Relaxed surfaces of BaZrO3 (Pm-3m)

Miller indices refer to the conventional cell with roughly a = 4.2 Å. A slab's termination, or an adsorbate's site, needn't be the most stable one. Unless it was free, the lattice is the bulk crystal's, which may come from another functional.

A (100) slab (4 Ba, 12 O and 4 Zr atoms), relaxed in r2SCAN with the first 10 atoms held:
20
Lattice="4.2051 0 0 0 4.2051 0 0 0 30.5177" pbc="T T F"
Ba 0 0 12.105
O 2.103 2.103 12.105
O 2.103 0 14.208
O 0 2.103 14.208
Zr 2.103 2.103 14.208
Ba 0 0 16.31
O 2.103 2.103 16.31
O 2.103 0 18.413
O 0 2.103 18.413
Zr 2.103 2.103 18.413
O 2.103 2.103 7.909
Ba 0 0 8.049
Zr 2.103 2.103 9.949
O 2.103 0 9.971
O 0 2.103 9.971
O 2.103 2.103 20.539
Ba 0 0 20.622
O 2.103 0 22.55
O 0 2.103 22.55
Zr 2.103 2.103 22.517

A (110) slab (10 Ba, 30 O and 10 Zr atoms), relaxed in r2SCAN:
50
Lattice="5.9469 0 0 0 8.4101 0 0 0 30.6672" pbc="T T F"
O 4.751 2.103 8.328
O 1.196 6.308 8.328
Ba 0 0 9.311
Ba 0 4.205 9.311
O 2.973 0 9.413
O 2.973 4.205 9.413
Zr 3.204 2.103 9.467
Zr 2.743 6.308 9.467
O 1.272 2.103 10.648
O 4.675 6.308 10.648
O 4.246 2.103 11.131
O 1.701 6.308 11.131
Zr 0.046 2.103 12.338
Zr 5.901 6.308 12.338
O 0 0 12.351
Ba 2.973 0 12.401
O 0 4.205 12.351
Ba 2.973 4.205 12.401
O 1.561 2.103 13.778
O 4.386 6.308 13.778
O 4.542 2.103 13.908
O 1.404 6.308 13.908
Ba 0 0 15.334
O 2.973 0 15.334
Zr 3.041 2.103 15.334
Ba 0 4.205 15.334
O 2.973 4.205 15.334
Zr 2.906 6.308 15.334
O 4.542 2.103 16.76
O 1.404 6.308 16.76
O 1.561 2.103 16.889
O 4.386 6.308 16.889
O 0 0 18.317
Ba 2.973 0 18.266
Zr 0.046 2.103 18.329
O 0 4.205 18.317
Ba 2.973 4.205 18.266
Zr 5.901 6.308 18.329
O 4.246 2.103 19.536
O 1.701 6.308 19.536
O 1.272 2.103 20.019
O 4.675 6.308 20.019
Zr 3.204 2.103 21.201
Zr 2.743 6.308 21.201
O 2.973 0 21.254
O 2.973 4.205 21.254
Ba 0 0 21.356
Ba 0 4.205 21.356
O 4.751 2.103 22.339
O 1.196 6.308 22.339

A (211) slab (6 Ba, 18 O and 6 Zr atoms), relaxed in r2SCAN:
30
Lattice="5.9469 0 0 0 7.2834 0 0 0 26.1003" pbc="T T F"
O 5.89 7.247 7.574
Ba 5.758 2.196 8.624
O 3.065 2.115 9.003
Zr 5.819 5.978 8.961
O 1.293 4.668 9.459
O 4.189 4.964 9.451
Zr 2.869 3.556 10.293
O 5.874 0.019 10.449
Ba 2.87 0.031 10.57
O 1.45 2.406 11.41
O 4.449 2.535 11.388
O 2.873 4.883 12.132
Zr 5.852 1.287 12.26
Ba 5.86 4.781 12.294
O 4.331 0.029 13.008
O 1.357 7.254 13.092
Ba 2.887 2.502 13.807
Zr 2.879 5.997 13.84
O 5.847 2.401 13.969
O 1.476 4.749 14.713
O 4.424 4.877 14.691
Ba 5.844 7.252 15.53
O 2.9 7.264 15.651
Zr 5.842 3.728 15.807
O 1.215 2.32 16.649
O 4.267 2.616 16.642
Zr 2.846 1.306 17.139
O 0.091 5.168 17.097
Ba 2.785 5.088 17.476
O 2.917 0.036 18.526

A (210) slab (12 Ba, 36 O and 12 Zr atoms), relaxed in r2SCAN:
60
Lattice="8.4101 0 0 0 9.4028 0 0 0 27.0834" pbc="T T F"
O 1.961 0.913 8.159
Ba 0.027 5.452 8.174
O 8.207 8.256 8.382
O 4.286 8.583 8.619
O 1.88 3.842 8.914
Zr 2.209 8.575 8.892
O 6.547 3.679 8.954
Zr 6.299 8.32 9.028
Ba 3.97 2.239 9.249
Ba 0.124 1.954 9.73
O 1.902 6.605 9.672
O 6.346 6.605 9.893
O 6.422 0.112 10.543
Zr 6.286 4.591 10.708
Zr 2.133 4.765 10.658
O 2.109 9.241 10.746
O 4.203 4.648 10.783
O 8.405 4.789 10.865
O 2.103 2.802 11.596
O 6.346 2.847 11.785
Ba 0.063 7.463 11.767
Ba 4.207 7.465 11.801
O 0.024 0.878 12.544
O 4.233 0.866 12.586
Zr 2.137 0.984 12.592
Zr 6.325 0.952 12.571
O 2.162 5.764 12.611
O 6.275 5.628 12.672
O 6.326 8.423 13.431
Ba 0.013 3.769 13.535
Ba 4.218 3.753 13.548
O 2.121 8.502 13.652
O 2.07 1.895 14.411
O 6.367 1.759 14.472
Zr 6.342 6.538 14.491
Zr 2.12 6.57 14.512
O 4.23 6.645 14.54
O 0.028 6.656 14.497
Ba 0.002 0.057 15.283
Ba 4.268 0.059 15.317
O 2.141 4.675 15.298
O 6.308 4.72 15.487
O 4.2 2.733 16.218
O 8.408 2.874 16.3
O 6.315 7.684 16.337
Zr 6.338 2.757 16.426
Zr 2.081 2.931 16.375
O 2.217 7.41 16.541
O 2.141 0.917 17.191
O 6.107 0.917 17.411
Ba 4.33 5.568 17.354
Ba 8.175 5.283 17.834
O 2.342 3.843 18.129
Zr 2.094 8.605 18.055
O 6.085 3.68 18.169
Zr 6.414 8.35 18.192
O 0.081 8.342 18.465
O 4.002 8.669 18.701
Ba 4.232 2.07 18.909
O 6.166 6.609 18.924
